Relaxed crystal structures

SrCa2Ti2O7 (I4/mmm), relaxed in r2SCANh:
{"group": "I4/mmm", "cell": {"a": 3.859, "c": 19.557}, "sites": [["Sr", "2a", 0, 0, 0], ["Ca", "4e", 0, 0, 0.1854], ["Ti", "4e", 0, 0, 0.3976], ["O", "2b", 0, 0, 0.5], ["O", "4e", 0, 0, 0.3001], ["O", "8g", 0, 0.5, 0.1012]]}

SrLa2Al2O7 (I4/mmm), relaxed in r2SCANh:
{"group": "I4/mmm", "cell": {"a": 3.742, "c": 20.546}, "sites": [["Sr", "2a", 0, 0, 0], ["La", "4e", 0, 0, 0.18], ["Al", "4e", 0, 0, 0.4108], ["O", "2b", 0, 0, 0.5], ["O", "4e", 0, 0, 0.2992], ["O", "8g", 0, 0.5, 0.099]]}

Sr3Hf2O7 (I4/mmm), relaxed in r2SCANh:
{"group": "I4/mmm", "cell": {"a": 4.101, "c": 20.871}, "sites": [["Sr", "2a", 0, 0, 0], ["Sr", "4e", 0, 0, 0.1865], ["Hf", "4e", 0, 0, 0.4004], ["O", "2b", 0, 0, 0.5], ["O", "4e", 0, 0, 0.3015], ["O", "8g", 0, 0.5, 0.0978]]}

Ba2SrHf2O7 (I4/mmm), relaxed in r2SCANh:
{"group": "I4/mmm", "cell": {"a": 4.139, "c": 21.647}, "sites": [["Sr", "2a", 0, 0, 0], ["Ba", "4e", 0, 0, 0.1856], ["Hf", "4e", 0, 0, 0.4048], ["O", "2b", 0, 0, 0.5], ["O", "4e", 0, 0, 0.3081], ["O", "8g", 0, 0.5, 0.093]]}

BaSr2Hf2O7 (I4/mmm), relaxed in r2SCANh:
{"group": "I4/mmm", "cell": {"a": 4.13, "c": 20.997}, "sites": [["Ba", "2a", 0, 0, 0], ["Sr", "4e", 0, 0, 0.1869], ["Hf", "4e", 0, 0, 0.3986], ["O", "2b", 0, 0, 0.5], ["O", "4e", 0, 0, 0.3011], ["O", "8g", 0, 0.5, 0.1008]]}

SrLu2Al2O7 (I4/mmm), relaxed in r2SCANh:
{"group": "I4/mmm", "cell": {"a": 3.675, "c": 19.125}, "sites": [["Sr", "2a", 0, 0, 0], ["Lu", "4e", 0, 0, 0.182], ["Al", "4e", 0, 0, 0.4016], ["O", "2b", 0, 0, 0.5], ["O", "4e", 0, 0, 0.2938], ["O", "8g", 0, 0.5, 0.1076]]}

SrLa2Ga2O7 (I4/mmm), relaxed in r2SCANh:
{"group": "I4/mmm", "cell": {"a": 3.835, "c": 20.706}, "sites": [["Sr", "2a", 0, 0, 0], ["La", "4e", 0, 0, 0.1812], ["Ga", "4e", 0, 0, 0.4079], ["O", "2b", 0, 0, 0.5], ["O", "4e", 0, 0, 0.2964], ["O", "8g", 0, 0.5, 0.102]]}

SrLu2Ga2O7 (I4/mmm), relaxed in r2SCAN:
{"group": "I4/mmm", "cell": {"a": 3.791, "c": 19.427}, "sites": [["Sr", "2a", 0, 0, 0], ["Lu", "4e", 0, 0, 0.1828], ["Ga", "4e", 0, 0, 0.3995], ["O", "2b", 0, 0, 0.5], ["O", "4e", 0, 0, 0.2909], ["O", "8g", 0, 0.5, 0.1109]]}

SrGd2Al2O7 (I4/mmm), relaxed in r2SCANh:
{"group": "I4/mmm", "cell": {"a": 3.698, "c": 19.702}, "sites": [["Sr", "2a", 0, 0, 0], ["Gd", "4e", 0, 0, 0.1814], ["Al", "4e", 0, 0, 0.4055], ["O", "2b", 0, 0, 0.5], ["O", "4e", 0, 0, 0.2965], ["O", "8g", 0, 0.5, 0.104]]}

SrLu2Al2O7 (Cmcm), relaxed in r2SCANh:
{"group": "Cmcm", "cell": {"a": 18.941, "b": 5.279, "c": 5.208}, "sites": [["Sr", "4c", 0, 0.2401, 0.25], ["Lu", "8g", 0.1824, 0.227, 0.25], ["Al", "8g", 0.0987, 0.7451, 0.25], ["O", "4c", 0, 0.7148, 0.25], ["O", "8e", 0.0999, 0, 0], ["O", "8e", 0.3831, 0, 0], ["O", "8g", 0.2072, 0.8113, 0.25]]}
